Relaxed crystal structures

La2Co (C2/m), relaxed in r2SCAN+rVV10:
{"group": "C2/m", "cell": {"a": 13.098, "b": 3.829, "c": 8.707, "beta": 130.36}, "sites": [["La", "4i", 0.0609, 0, 0.3553], ["La", "4i", 0.2858, 0, 0.8567], ["Co", "4i", 0.4098, 0, 0.3093]]}

La2C (R-3m), relaxed in r2SCAN+rVV10:
{"group": "R-3m", "cell": {"a": 3.721, "c": 20.754}, "sites": [["La", "6c", 0, 0, 0.2635], ["C", "3a", 0, 0, 0]]}

La16C (P3m1), relaxed in r2SCAN+rVV10:
{"group": "P3m1", "cell": {"a": 7.578, "c": 12.196}, "sites": [["La", "1c", "2/3", "1/3", 0], ["La", "3d", 0.1609, 0.8391, 0.0129], ["La", "1b", "1/3", "2/3", 0.2662], ["La", "3d", 0.839, 0.161, 0.2511], ["La", "1c", "2/3", "1/3", 0.5088], ["La", "3d", 0.1661, 0.8339, 0.5093], ["La", "1a", 0, 0, 0.7545], ["La", "3d", 0.5016, 0.4984, 0.7541], ["C", "1a", 0, 0, 0.1377]]}

La2Co (C2/m), relaxed in r2SCAN:
{"group": "C2/m", "cell": {"a": 13.289, "b": 3.847, "c": 8.857, "beta": 130.74}, "sites": [["La", "4i", 0.0592, 0, 0.356], ["La", "4i", 0.2848, 0, 0.8579], ["Co", "4i", 0.41, 0, 0.3097]]}
